Relaxed structures from a DFT study of these cases:
- a single Rh adatom on Si(111), with one CH3 on each top Si atom
- a 2-atom Rh cluster on Si(111), with one CH3 on each top Si atom
- a 3-atom Rh cluster on Si(111), with one CH3 on each top Si atom
- a 4-atom Rh cluster on Si(111), with one CH3 on each top Si atom
- a 5-atom Rh cluster on Si(111), with one CH3 on each top Si atom
- a 6-atom Rh cluster on Si(111), with one CH3 on each top Si atom

They can include metastable forms and reference structures, such as a clean host or a free molecule. Learned potentials proposed many of the starting structures, and made any amorphous part.

A slab (C9H36Rh3Si54, net moment 3 μB), relaxed in rev-vdW-DF2 with the first 27 atoms held:
102
Lattice="11.531 0 0 -5.7655 9.9861 0 0 0 29.4" pbc="T T F"
H 1.919 1.111 2
H 5.762 1.111 2
H 9.606 1.111 2
H -0.003 4.44 2
H 3.841 4.44 2
H 7.684 4.44 2
H -1.925 7.769 2
H 1.919 7.769 2
H 5.762 7.769 2
Si 1.919 1.111 3.496
Si 5.762 1.111 3.496
Si 9.606 1.111 3.496
Si -0.003 4.44 3.496
Si 3.841 4.44 3.496
Si 7.684 4.44 3.496
Si -1.925 7.769 3.496
Si 1.919 7.769 3.496
Si 5.762 7.769 3.496
Si 3.841 0.002 4.28
Si 7.684 0.002 4.28
Si 11.528 0.002 4.28
Si 1.919 3.33 4.28
Si 5.762 3.33 4.28
Si 9.606 3.33 4.28
Si -0.003 6.659 4.28
Si 3.841 6.659 4.28
Si 7.684 6.659 4.28
Si 7.679 0.007 6.634
Si 1.924 3.327 6.643
Si 5.763 3.333 6.638
Si 9.607 3.326 6.638
Si 0.009 6.642 6.645
Si 3.83 6.652 6.644
Si 7.686 6.653 6.631
Si -5.765 9.985 6.628
Si -1.93 9.981 6.628
Si 0.001 2.215 7.422
Si 3.846 2.211 7.423
Si 7.682 2.223 7.436
Si -1.925 5.545 7.428
Si 5.762 5.555 7.425
Si -3.849 8.87 7.42
Si -0.009 8.871 7.405
Si 3.84 8.883 7.408
Si 1.924 5.533 7.485
Si 0.016 2.226 9.776
Si 3.825 2.222 9.778
Si 7.676 2.233 9.797
Si -1.924 5.542 9.782
Si 5.753 5.559 9.779
Si -3.849 8.865 9.774
Si -0.041 8.915 9.752
Si 3.864 8.929 9.756
Si 1.914 5.644 9.868
Si 1.913 7.886 10.526
Si 1.922 1.093 10.58
Si 5.748 1.123 10.585
Si 9.618 1.147 10.58
Si 0.013 4.438 10.576
Si 3.84 4.433 10.576
Si 7.673 4.452 10.591
Si -1.929 7.759 10.574
Si 5.749 7.78 10.575
Rh 1.984 4.404 12.18
C 1.903 7.982 12.44
C 1.982 1.04 12.49
C 5.78 0.972 12.505
C 9.654 1.127 12.501
H 4.883 3.471 12.537
C 4.228 4.348 12.492
C -0.287 4.378 12.494
C 7.64 4.432 12.508
C -1.983 7.738 12.488
C 5.724 7.857 12.487
H -0.911 3.487 12.632
H 3.005 0.826 12.833
H 4.785 5.248 12.767
H -0.836 5.282 12.78
H -2.72 6.998 12.834
H 1.004 7.38 12.782
H 2.893 7.58 12.8
H 5.513 8.882 12.819
H 1.782 9.004 12.818
H -0.335 9.963 12.812
H 9.202 0.21 12.902
H 1.314 0.274 12.905
H 6.803 1.105 12.887
H 10.687 1.179 12.873
H 1.701 2.025 12.912
H 9.101 1.982 12.917
H 7.001 3.618 12.879
H 8.644 4.29 12.927
H 7.237 5.373 12.907
H 4.944 7.211 12.917
H -1.014 7.465 12.93
H 6.69 7.557 12.917
H -2.277 8.717 12.89
H 5.14 1.707 13.009
H 0.437 4.236 13.43
H 3.567 4.153 13.457
Rh 1.999 6.311 14.103
Rh 1.991 4.092 14.743

A slab (C9H36Rh4Si54), relaxed in r2SCAN+rVV10 with the first 27 atoms held:
103
Lattice="11.531 0 0 -5.7655 9.9861 0 0 0 29.4" pbc="T T F"
H 1.919 1.111 2
H 5.762 1.111 2
H 9.606 1.111 2
H -0.003 4.44 2
H 3.841 4.44 2
H 7.684 4.44 2
H -1.925 7.769 2
H 1.919 7.769 2
H 5.762 7.769 2
Si 1.919 1.111 3.496
Si 5.762 1.111 3.496
Si 9.606 1.111 3.496
Si -0.003 4.44 3.496
Si 3.841 4.44 3.496
Si 7.684 4.44 3.496
Si -1.925 7.769 3.496
Si 1.919 7.769 3.496
Si 5.762 7.769 3.496
Si 3.841 0.002 4.28
Si 7.684 0.002 4.28
Si 11.528 0.002 4.28
Si 1.919 3.33 4.28
Si 5.762 3.33 4.28
Si 9.606 3.33 4.28
Si -0.003 6.659 4.28
Si 3.841 6.659 4.28
Si 7.684 6.659 4.28
Si 3.839 0.003 6.62
Si 7.685 0.005 6.634
Si 11.523 0.004 6.634
Si 1.913 3.333 6.634
Si 5.762 3.333 6.634
Si 9.603 3.332 6.633
Si -0.006 6.658 6.634
Si 3.837 6.661 6.636
Si 7.681 6.657 6.633
Si -0.01 2.224 7.431
Si 3.835 2.219 7.409
Si 7.681 2.225 7.431
Si -1.93 5.551 7.431
Si 1.914 5.553 7.435
Si 5.756 5.553 7.434
Si -3.847 8.882 7.409
Si -0.01 8.883 7.41
Si 3.836 8.88 7.435
Si -0.011 2.228 9.786
Si 3.835 2.212 9.755
Si 7.682 2.228 9.786
Si -1.931 5.552 9.786
Si 1.909 5.553 9.793
Si 5.759 5.552 9.792
Si -3.839 8.889 9.754
Si -0.017 8.891 9.755
Si 3.837 8.888 9.793
Si 1.91 1.116 10.57
Si 5.755 1.119 10.57
Si 9.599 1.12 10.594
Si -0.013 4.446 10.594
Si 3.83 4.423 10.556
Si 7.677 4.446 10.594
Si -1.93 7.775 10.57
Si 1.895 7.787 10.557
Si 5.776 7.785 10.555
C 1.905 1.1 12.476
C 5.74 1.125 12.476
C 9.589 1.11 12.5
C 3.813 4.271 12.458
C -0.011 4.442 12.499
C 7.668 4.452 12.5
C -1.923 7.779 12.477
C 5.905 7.846 12.458
C 1.762 7.866 12.459
H 4.411 3.41 12.756
H 2.783 4.148 12.801
H 6.538 7.023 12.8
H 0.717 7.775 12.754
H 2.167 8.819 12.809
H 6.339 8.8 12.758
H 2.52 0.286 12.863
H 6.357 0.32 12.876
H 10.154 0.264 12.899
H 0.892 0.972 12.86
H 4.728 0.995 12.864
H 8.57 1.033 12.885
H 2.296 2.034 12.878
H 10.025 2.027 12.898
H 6.132 2.067 12.864
H 0.567 3.601 12.887
H 8.242 3.612 12.896
H -1.026 4.356 12.892
H 6.652 4.387 12.897
H 4.252 5.215 12.884
H 0.432 5.356 12.902
H 8.113 5.37 12.888
H -1.322 6.953 12.863
H 2.359 7.014 12.884
H -2.932 7.67 12.875
H 4.868 7.741 12.879
H -1.509 8.71 12.867
Rh 3.898 5.262 14.812
Rh 2.591 7.302 14.817
Rh 5.009 7.416 14.805
Rh 3.841 6.661 16.787

A slab (C9H36Rh4Si54), relaxed in r2SCAN+rVV10 with the first 27 atoms held:
103
Lattice="11.531 0 0 -5.7655 9.9861 0 0 0 29.4" pbc="T T F"
H 1.919 1.111 2
H 5.762 1.111 2
H 9.606 1.111 2
H -0.003 4.44 2
H 3.841 4.44 2
H 7.684 4.44 2
H -1.925 7.769 2
H 1.919 7.769 2
H 5.762 7.769 2
Si 1.919 1.111 3.496
Si 5.762 1.111 3.496
Si 9.606 1.111 3.496
Si -0.003 4.44 3.496
Si 3.841 4.44 3.496
Si 7.684 4.44 3.496
Si -1.925 7.769 3.496
Si 1.919 7.769 3.496
Si 5.762 7.769 3.496
Si 3.841 0.002 4.28
Si 7.684 0.002 4.28
Si 11.528 0.002 4.28
Si 1.919 3.33 4.28
Si 5.762 3.33 4.28
Si 9.606 3.33 4.28
Si -0.003 6.659 4.28
Si 3.841 6.659 4.28
Si 7.684 6.659 4.28
Si 3.84 0.002 6.631
Si 7.682 0.002 6.631
Si 11.524 0.003 6.63
Si -1.925 3.333 6.626
Si 1.916 3.332 6.63
Si 5.761 3.33 6.63
Si -0.004 6.66 6.631
Si 3.84 6.658 6.632
Si 7.684 6.654 6.628
Si -0.007 2.223 7.412
Si 3.836 2.223 7.41
Si 7.687 2.224 7.406
Si -1.924 5.549 7.416
Si 5.761 5.548 7.414
Si 1.917 5.55 7.416
Si -3.851 8.874 7.401
Si -0.004 8.877 7.418
Si 3.837 8.878 7.413
Si -3.851 8.867 9.748
Si -0.017 2.232 9.766
Si 3.845 2.232 9.761
Si 7.688 2.231 9.753
Si 1.919 5.546 9.772
Si -1.927 5.554 9.768
Si 5.764 5.551 9.765
Si -0.014 8.888 9.772
Si 3.846 8.886 9.766
Si 1.912 1.109 10.503
Si 5.769 1.126 10.538
Si 1.916 7.774 10.532
Si 9.597 1.115 10.562
Si -0.006 4.447 10.567
Si 3.844 4.446 10.564
Si 7.685 4.443 10.559
Si -1.933 7.771 10.56
Si 5.76 7.768 10.56
C 1.849 0.974 12.423
C 5.777 1.158 12.428
C 9.586 1.092 12.469
C -0.008 4.426 12.474
C 3.855 4.44 12.468
C 7.69 4.437 12.463
C 1.937 7.732 12.457
C 5.75 7.743 12.465
C -1.969 7.764 12.457
H 2.408 0.093 12.74
H 0.792 0.876 12.705
H 4.769 1.037 12.841
H 2.372 1.944 12.767
H 6.177 2.095 12.818
H 2.541 6.888 12.802
H 6.352 6.918 12.848
H -2.986 7.625 12.83
H 0.868 7.596 12.778
H 4.734 7.616 12.844
H 2.357 8.68 12.838
H 6.372 0.345 12.857
H 10.18 0.262 12.857
H 8.571 0.982 12.857
H 9.999 2.016 12.879
H 0.657 3.639 12.856
H 4.467 3.625 12.858
H 8.275 3.601 12.85
H -1.01 4.236 12.862
H 2.848 4.301 12.871
H 6.677 4.342 12.857
H 0.334 5.375 12.893
H 4.254 5.375 12.865
H 8.12 5.359 12.858
H -1.357 6.959 12.87
H -1.589 8.696 12.884
H 6.147 8.667 12.889
Rh 1.81 1.939 14.495
Rh 1.112 8.222 14.644
Rh 3.635 0.784 15.237
Rh -0.46 9.47 15.597

A slab (C9H36Rh4Si54), relaxed in r2SCAN+rVV10 with the first 27 atoms held:
103
Lattice="11.531 0 0 -5.7655 9.9861 0 0 0 29.4" pbc="T T F"
H 1.919 1.111 2
H 5.762 1.111 2
H 9.606 1.111 2
H -0.003 4.44 2
H 3.841 4.44 2
H 7.684 4.44 2
H -1.925 7.769 2
H 1.919 7.769 2
H 5.762 7.769 2
Si 1.919 1.111 3.496
Si 5.762 1.111 3.496
Si 9.606 1.111 3.496
Si -0.003 4.44 3.496
Si 3.841 4.44 3.496
Si 7.684 4.44 3.496
Si -1.925 7.769 3.496
Si 1.919 7.769 3.496
Si 5.762 7.769 3.496
Si 3.841 0.002 4.28
Si 7.684 0.002 4.28
Si 11.528 0.002 4.28
Si 1.919 3.33 4.28
Si 5.762 3.33 4.28
Si 9.606 3.33 4.28
Si -0.003 6.659 4.28
Si 3.841 6.659 4.28
Si 7.684 6.659 4.28
Si -0.004 0.007 6.632
Si 3.841 0 6.626
Si 7.683 0.003 6.626
Si -1.92 3.328 6.632
Si 1.914 3.327 6.632
Si 5.763 3.334 6.623
Si -0.002 6.66 6.626
Si 3.844 6.657 6.623
Si 7.68 6.658 6.623
Si -0.003 2.221 7.449
Si 3.844 2.222 7.402
Si 7.683 2.224 7.405
Si 1.923 5.549 7.404
Si 5.763 5.549 7.419
Si -1.927 5.552 7.402
Si -3.849 8.875 7.405
Si -0.003 8.878 7.412
Si 3.84 8.875 7.402
Si 3.85 2.225 9.746
Si 7.678 2.227 9.75
Si -1.933 5.555 9.746
Si 1.928 5.552 9.749
Si -3.848 8.869 9.75
Si 3.841 8.868 9.746
Si -0.003 2.221 9.82
Si 5.763 5.55 9.772
Si -0.002 8.878 9.76
Si 1.944 1.097 10.536
Si 9.582 1.096 10.535
Si -0.003 4.469 10.536
Si 5.764 1.111 10.55
Si 3.84 4.436 10.557
Si 7.689 4.441 10.557
Si -1.925 7.769 10.55
Si 1.919 7.768 10.55
Si 5.76 7.772 10.557
C 2.093 1.011 12.435
C 9.431 1.009 12.434
C -0.007 4.642 12.435
C 5.772 1.113 12.458
C 3.842 4.41 12.461
C 7.707 4.459 12.461
C -1.932 7.776 12.458
C 1.916 7.758 12.458
C 5.734 7.78 12.461
H 2.748 0.182 12.703
H 8.386 0.854 12.7
H 0.391 5.62 12.703
H 10.045 0.186 12.82
H 6.325 0.257 12.848
H 2.5 1.953 12.821
H 6.239 2.02 12.849
H 4.514 3.634 12.834
H -1.028 4.533 12.817
H 8.04 5.429 12.833
H 2.46 6.896 12.848
H 4.726 7.582 12.832
H -2.95 7.73 12.848
H 0.897 7.715 12.846
H -1.464 8.682 12.847
H 1.065 0.835 12.855
H 4.759 1.062 12.857
H 9.79 1.988 12.856
H 8.382 3.702 12.87
H 0.653 3.834 12.857
H 2.848 4.205 12.867
H 6.711 4.274 12.866
H 4.181 5.364 12.868
H -1.383 6.923 12.858
H 6.392 7.011 12.867
H 2.385 8.657 12.859
H 6.05 8.743 12.87
Rh 1.146 1.429 14.74
Rh 10.262 1.619 14.735
Rh 0.103 3.616 14.74
Rh -0.01 2.22 16.711

A slab (C9H36Rh4Si54), relaxed in r2SCAN+rVV10 with the first 27 atoms held:
103
Lattice="11.531 0 0 -5.7655 9.9861 0 0 0 29.4" pbc="T T F"
H 1.919 1.111 2
H 5.762 1.111 2
H 9.606 1.111 2
H -0.003 4.44 2
H 3.841 4.44 2
H 7.684 4.44 2
H -1.925 7.769 2
H 1.919 7.769 2
H 5.762 7.769 2
Si 1.919 1.111 3.496
Si 5.762 1.111 3.496
Si 9.606 1.111 3.496
Si -0.003 4.44 3.496
Si 3.841 4.44 3.496
Si 7.684 4.44 3.496
Si -1.925 7.769 3.496
Si 1.919 7.769 3.496
Si 5.762 7.769 3.496
Si 3.841 0.002 4.28
Si 7.684 0.002 4.28
Si 11.528 0.002 4.28
Si 1.919 3.33 4.28
Si 5.762 3.33 4.28
Si 9.606 3.33 4.28
Si -0.003 6.659 4.28
Si 3.841 6.659 4.28
Si 7.684 6.659 4.28
Si 3.838 -0.001 6.622
Si 7.687 0.002 6.626
Si 1.919 3.335 6.631
Si 5.764 3.328 6.626
Si 9.606 3.33 6.626
Si -3.844 6.662 6.622
Si 0.004 6.656 6.631
Si 3.838 6.654 6.631
Si -5.764 9.984 6.622
Si -0.002 2.216 7.4
Si 3.84 2.216 7.402
Si 7.686 2.22 7.411
Si 1.921 5.548 7.449
Si 5.768 5.549 7.399
Si -1.924 5.552 7.403
Si -3.845 8.877 7.415
Si -0.004 8.88 7.399
Si 3.846 8.877 7.402
Si -0.001 2.209 9.743
Si 3.841 2.21 9.747
Si -1.929 5.555 9.748
Si 5.775 5.553 9.743
Si -0.009 8.883 9.743
Si 3.853 8.88 9.747
Si 7.687 2.22 9.76
Si 1.922 5.548 9.82
Si -3.844 8.877 9.766
Si 5.764 1.111 10.547
Si 9.609 1.109 10.547
Si -0.024 4.423 10.533
Si 3.871 4.425 10.531
Si 7.689 4.439 10.547
Si 1.921 7.797 10.532
Si 1.919 1.112 10.553
Si -1.918 7.769 10.553
Si 5.765 7.763 10.553
C -0.174 4.33 12.432
C 4.032 4.335 12.428
C 1.918 7.976 12.43
C 1.892 1.115 12.456
C 5.752 1.119 12.456
C 9.609 1.093 12.456
C 7.705 4.446 12.456
C 5.777 7.737 12.456
C -1.898 7.79 12.456
H 4.711 3.524 12.688
H -1.216 4.154 12.699
H 2.285 8.967 12.695
H 10.14 0.221 12.841
H 0.882 0.93 12.827
H 4.732 1.095 12.843
H 8.59 1.065 12.846
H 6.237 2.016 12.845
H 0.457 3.519 12.815
H 8.241 3.578 12.844
H 4.415 5.287 12.815
H 8.194 5.342 12.841
H 6.443 6.955 12.825
H 0.902 7.833 12.817
H -1.554 8.758 12.826
H 2.54 0.336 12.861
H 6.282 0.256 12.859
H 10.092 1.983 12.859
H 2.221 2.073 12.868
H 3.013 4.127 12.858
H 6.693 4.418 12.861
H 0.166 5.315 12.857
H -1.232 7.027 12.866
H 2.604 7.19 12.854
H 4.783 7.541 12.869
H -2.896 7.617 12.863
H 6.126 8.687 12.861
Rh 3.087 4.771 14.716
Rh 0.67 4.934 14.718
Rh 2.019 6.945 14.719
Rh 1.927 5.549 16.692

A slab (C9H36Rh4Si54, net moment 4 μB), relaxed in r2SCAN+rVV10 with the first 27 atoms held:
103
Lattice="11.531 0 0 -5.7655 9.9861 0 0 0 29.4" pbc="T T F"
H 1.919 1.111 2
H 5.762 1.111 2
H 9.606 1.111 2
H -0.003 4.44 2
H 3.841 4.44 2
H 7.684 4.44 2
H -1.925 7.769 2
H 1.919 7.769 2
H 5.762 7.769 2
Si 1.919 1.111 3.496
Si 5.762 1.111 3.496
Si 9.606 1.111 3.496
Si -0.003 4.44 3.496
Si 3.841 4.44 3.496
Si 7.684 4.44 3.496
Si -1.925 7.769 3.496
Si 1.919 7.769 3.496
Si 5.762 7.769 3.496
Si 3.841 0.002 4.28
Si 7.684 0.002 4.28
Si 11.528 0.002 4.28
Si 1.919 3.33 4.28
Si 5.762 3.33 4.28
Si 9.606 3.33 4.28
Si -0.003 6.659 4.28
Si 3.841 6.659 4.28
Si 7.684 6.659 4.28
Si 3.838 0.001 6.625
Si 7.684 0.001 6.626
Si 11.52 0.012 6.63
Si 1.911 3.338 6.634
Si 5.762 3.323 6.628
Si 9.607 3.327 6.629
Si -3.838 6.65 6.617
Si 0.008 6.658 6.63
Si 3.841 6.657 6.634
Si -0.005 2.231 7.44
Si 3.831 2.222 7.408
Si 7.684 2.216 7.415
Si -1.913 5.546 7.403
Si 5.772 5.546 7.395
Si 1.923 5.55 7.444
Si -3.857 8.87 7.376
Si -0.004 8.88 7.406
Si 3.839 8.879 7.416
Si -1.917 5.552 9.748
Si 5.78 5.551 9.738
Si -3.862 8.864 9.71
Si 3.839 2.218 9.759
Si 7.686 2.217 9.767
Si -0.017 2.271 9.806
Si 1.891 5.545 9.812
Si -0.004 8.88 9.753
Si 3.834 8.886 9.768
Si 1.899 1.089 10.489
Si 5.755 1.111 10.547
Si 7.704 4.438 10.538
Si 3.859 4.451 10.514
Si -1.939 7.778 10.511
Si 5.754 7.763 10.535
Si 9.607 1.115 10.571
Si 1.913 7.777 10.563
Si -0.03 4.484 10.689
C 1.854 0.872 12.392
C 5.651 1.142 12.449
C 7.876 4.397 12.43
C 4.054 4.486 12.425
C -1.953 7.749 12.407
C 5.727 7.696 12.44
C 9.589 1.11 12.479
C 1.845 7.833 12.463
H 2.442 0.025 12.743
H 0.795 0.692 12.652
H 8.86 3.973 12.666
H 5.097 4.553 12.736
H -1.384 6.876 12.737
H 4.653 0.846 12.777
H 5.835 2.148 12.831
H 3.659 3.514 12.831
H 3.534 5.379 12.811
H 6.376 6.903 12.813
H 0.863 7.508 12.812
H 4.715 7.49 12.793
H -2.966 7.653 12.803
H -1.491 8.637 12.84
H 2.034 8.844 12.83
H 10.04 0.199 12.88
H 6.37 0.466 12.913
H 8.574 1.184 12.876
H 2.269 1.796 12.861
H 10.153 1.979 12.857
H 7.123 3.781 12.923
H 7.85 5.398 12.862
H 2.581 7.172 12.923
H 6.052 8.633 12.893
Rh 0.038 4.41 13.059
Rh 2.332 4.109 14.105
Rh 0.816 2.201 14.172
C -0.839 5.366 14.545
H -1.918 5.207 14.659
H -0.532 6.419 14.678
H -0.209 2.719 15.458
Rh 0.329 4.299 15.66

A slab (C9H36Rh4Si54), relaxed in PBEsol with the first 27 atoms held:
103
Lattice="11.531 0 0 -5.7655 9.9861 0 0 0 29.4" pbc="T T F"
H 1.919 1.111 2
H 5.762 1.111 2
H 9.606 1.111 2
H -0.003 4.44 2
H 3.841 4.44 2
H 7.684 4.44 2
H -1.925 7.769 2
H 1.919 7.769 2
H 5.762 7.769 2
Si 1.919 1.111 3.496
Si 5.762 1.111 3.496
Si 9.606 1.111 3.496
Si -0.003 4.44 3.496
Si 3.841 4.44 3.496
Si 7.684 4.44 3.496
Si -1.925 7.769 3.496
Si 1.919 7.769 3.496
Si 5.762 7.769 3.496
Si 3.841 0.002 4.28
Si 7.684 0.002 4.28
Si 11.528 0.002 4.28
Si 1.919 3.33 4.28
Si 5.762 3.33 4.28
Si 9.606 3.33 4.28
Si -0.003 6.659 4.28
Si 3.841 6.659 4.28
Si 7.684 6.659 4.28
Si 3.842 0.001 6.628
Si 7.682 0.001 6.626
Si 11.523 0.002 6.625
Si -1.922 3.333 6.619
Si 1.916 3.333 6.625
Si 5.761 3.329 6.624
Si -0.001 6.661 6.627
Si 3.84 6.657 6.627
Si 7.687 6.653 6.623
Si -0.005 2.222 7.406
Si 3.834 2.223 7.403
Si 7.69 2.224 7.392
Si -1.919 5.548 7.407
Si 5.764 5.547 7.404
Si 1.918 5.551 7.416
Si -3.85 8.875 7.391
Si -0.002 8.876 7.42
Si 3.836 8.875 7.408
Si 3.844 2.232 9.749
Si 7.692 2.232 9.731
Si 5.767 5.548 9.748
Si -3.851 8.861 9.734
Si -0.015 2.23 9.757
Si 1.922 5.546 9.77
Si -1.921 5.551 9.753
Si -0.013 8.888 9.774
Si 3.845 8.882 9.759
Si 1.913 1.104 10.494
Si 5.774 1.134 10.519
Si 9.597 1.113 10.548
Si 7.69 4.442 10.542
Si -1.934 7.766 10.547
Si 1.918 7.773 10.543
Si 5.76 7.763 10.547
Si -0.003 4.443 10.563
Si 3.85 4.446 10.555
C 1.822 0.941 12.419
C 5.797 1.209 12.404
C 7.705 4.441 12.445
C -1.999 7.742 12.44
C 9.577 1.084 12.453
C -0.014 4.416 12.468
C 3.89 4.441 12.456
C 1.952 7.708 12.469
C 5.749 7.727 12.451
H 2.4 0.052 12.721
H 0.744 0.817 12.658
H 2.368 1.962 12.717
H 10.203 0.265 12.842
H 8.556 0.937 12.838
H 4.782 1.105 12.837
H 6.214 2.162 12.765
H 8.324 3.616 12.832
H 4.571 3.659 12.829
H -1.016 4.163 12.849
H 4.241 5.409 12.847
H 8.117 5.384 12.834
H 2.59 6.868 12.794
H 6.381 6.909 12.83
H 0.863 7.521 12.785
H -3.025 7.559 12.795
H 4.727 7.566 12.828
H 6.389 0.39 12.857
H 9.962 2.028 12.871
H 0.706 3.661 12.86
H 2.897 4.224 12.887
H 6.69 4.318 12.852
H 0.269 5.392 12.896
H -1.355 6.953 12.86
H -1.655 8.693 12.89
H 2.35 8.681 12.864
H 6.122 8.668 12.883
Rh 1.74 1.967 14.347
Rh 1.083 8.265 14.521
Rh 3.572 0.792 15.081
Rh -0.52 9.509 15.367

A slab (C9H36Rh4Si54), relaxed in rev-vdW-DF2 with the first 27 atoms held:
103
Lattice="11.531 0 0 -5.7655 9.9861 0 0 0 29.4" pbc="T T F"
H 1.919 1.111 2
H 5.762 1.111 2
H 9.606 1.111 2
H -0.003 4.44 2
H 3.841 4.44 2
H 7.684 4.44 2
H -1.925 7.769 2
H 1.919 7.769 2
H 5.762 7.769 2
Si 1.919 1.111 3.496
Si 5.762 1.111 3.496
Si 9.606 1.111 3.496
Si -0.003 4.44 3.496
Si 3.841 4.44 3.496
Si 7.684 4.44 3.496
Si -1.925 7.769 3.496
Si 1.919 7.769 3.496
Si 5.762 7.769 3.496
Si 3.841 0.002 4.28
Si 7.684 0.002 4.28
Si 11.528 0.002 4.28
Si 1.919 3.33 4.28
Si 5.762 3.33 4.28
Si 9.606 3.33 4.28
Si -0.003 6.659 4.28
Si 3.841 6.659 4.28
Si 7.684 6.659 4.28
Si 3.842 0.001 6.638
Si 7.683 0.002 6.637
Si 11.525 0.002 6.636
Si -1.923 3.332 6.632
Si 1.916 3.332 6.636
Si 5.761 3.329 6.636
Si -0.002 6.659 6.637
Si 3.841 6.658 6.638
Si 7.685 6.654 6.634
Si -0.004 2.221 7.431
Si 3.835 2.223 7.427
Si 7.689 2.224 7.419
Si -1.922 5.548 7.428
Si 5.764 5.548 7.429
Si 1.919 5.55 7.433
Si -3.849 8.876 7.418
Si -0.001 8.875 7.435
Si 3.839 8.877 7.429
Si -0.014 2.23 9.792
Si 3.846 2.232 9.783
Si 7.69 2.229 9.77
Si 1.922 5.545 9.795
Si -1.925 5.552 9.784
Si 5.768 5.55 9.784
Si -3.849 8.868 9.771
Si -0.01 8.885 9.796
Si 3.848 8.883 9.789
Si 1.916 1.11 10.544
Si 5.772 1.125 10.559
Si 9.598 1.113 10.589
Si -0.005 4.447 10.594
Si 3.849 4.446 10.591
Si 7.689 4.441 10.585
Si -1.93 7.768 10.582
Si 1.921 7.771 10.57
Si 5.763 7.766 10.589
C 1.848 0.964 12.479
C 9.581 1.09 12.504
C 5.781 1.161 12.456
C -0.011 4.43 12.509
C 3.869 4.439 12.504
C 7.698 4.435 12.499
C 1.964 7.716 12.506
C 5.756 7.738 12.503
C -1.967 7.756 12.486
H 0.783 0.84 12.747
H 2.426 0.082 12.786
H 2.356 1.95 12.832
H 6.17 2.113 12.845
H 2.592 6.874 12.831
H 0.895 7.555 12.842
H 10.197 0.268 12.896
H 6.394 0.352 12.887
H 4.768 1.025 12.872
H 8.561 0.957 12.892
H 9.975 2.03 12.917
H 4.512 3.636 12.889
H 8.307 3.607 12.887
H 0.68 3.66 12.899
H -1.016 4.212 12.898
H 2.864 4.272 12.918
H 6.682 4.318 12.901
H 0.305 5.397 12.928
H 4.251 5.392 12.9
H 8.113 5.373 12.895
H 6.383 6.921 12.887
H -1.331 6.961 12.9
H -2.987 7.593 12.864
H 4.738 7.587 12.887
H -1.604 8.705 12.913
H 2.375 8.676 12.891
H 6.136 8.677 12.929
Rh 1.774 1.92 14.567
Rh 1.141 8.204 14.711
Rh 3.612 0.754 15.327
Rh -0.468 9.452 15.597

A slab (C9H36Rh4Si54), relaxed in PBEsol with the first 27 atoms held:
103
Lattice="11.531 0 0 -5.7655 9.9861 0 0 0 29.4" pbc="T T F"
H 1.919 1.111 2
H 5.762 1.111 2
H 9.606 1.111 2
H -0.003 4.44 2
H 3.841 4.44 2
H 7.684 4.44 2
H -1.925 7.769 2
H 1.919 7.769 2
H 5.762 7.769 2
Si 1.919 1.111 3.496
Si 5.762 1.111 3.496
Si 9.606 1.111 3.496
Si -0.003 4.44 3.496
Si 3.841 4.44 3.496
Si 7.684 4.44 3.496
Si -1.925 7.769 3.496
Si 1.919 7.769 3.496
Si 5.762 7.769 3.496
Si 3.841 0.002 4.28
Si 7.684 0.002 4.28
Si 11.528 0.002 4.28
Si 1.919 3.33 4.28
Si 5.762 3.33 4.28
Si 9.606 3.33 4.28
Si -0.003 6.659 4.28
Si 3.841 6.659 4.28
Si 7.684 6.659 4.28
Si -0.004 0.011 6.631
Si 3.84 0 6.623
Si 7.683 0.003 6.623
Si -1.917 3.326 6.631
Si 1.911 3.325 6.631
Si 5.763 3.335 6.62
Si -0.002 6.659 6.623
Si 3.844 6.656 6.62
Si 7.68 6.658 6.62
Si 3.844 2.222 7.393
Si 7.683 2.225 7.398
Si 1.923 5.548 7.397
Si 5.762 5.549 7.413
Si -1.928 5.551 7.393
Si -3.85 8.875 7.398
Si -0.003 8.878 7.402
Si 3.84 8.875 7.393
Si -0.003 2.221 7.462
Si 3.852 2.228 9.735
Si 7.678 2.227 9.741
Si -1.937 5.557 9.734
Si 1.927 5.552 9.741
Si -3.85 8.87 9.741
Si -0.003 8.878 9.748
Si 3.84 8.865 9.735
Si -0.003 2.221 9.839
Si 5.762 5.55 9.763
Si 1.954 1.097 10.533
Si 5.764 1.111 10.536
Si 9.575 1.088 10.533
Si 3.839 4.436 10.548
Si 7.688 4.441 10.548
Si -0.008 4.479 10.533
Si -1.926 7.771 10.536
Si 1.917 7.767 10.536
Si 5.76 7.771 10.547
C 2.135 0.979 12.43
C 9.383 0.99 12.43
C 5.768 1.111 12.444
C 3.854 4.404 12.45
C 7.708 4.471 12.45
C 0.003 4.694 12.43
C -1.927 7.775 12.444
C 1.915 7.765 12.444
C 5.724 7.775 12.45
H 2.81 0.143 12.666
H 8.322 0.823 12.666
H 0.393 5.695 12.666
H 10.015 0.167 12.824
H 6.339 0.255 12.837
H 1.072 0.765 12.828
H 4.743 1.04 12.839
H 2.532 1.938 12.824
H 6.22 2.034 12.839
H 9.728 2.018 12.827
H 4.576 3.656 12.813
H 0.716 3.877 12.827
H -1.028 4.564 12.823
H 7.994 5.471 12.813
H -1.353 6.923 12.838
H 2.487 6.91 12.839
H 4.715 7.522 12.813
H -2.952 7.704 12.84
H 0.888 7.7 12.837
H -1.471 8.697 12.837
H 2.369 8.686 12.838
H 8.428 3.748 12.87
H 2.867 4.143 12.87
H 6.713 4.238 12.86
H 4.151 5.382 12.86
H 6.423 7.03 12.86
H 5.99 8.76 12.87
Rh 1.148 1.429 14.567
Rh 10.265 1.62 14.566
Rh 0.107 3.615 14.566
Rh -0.004 2.221 16.536
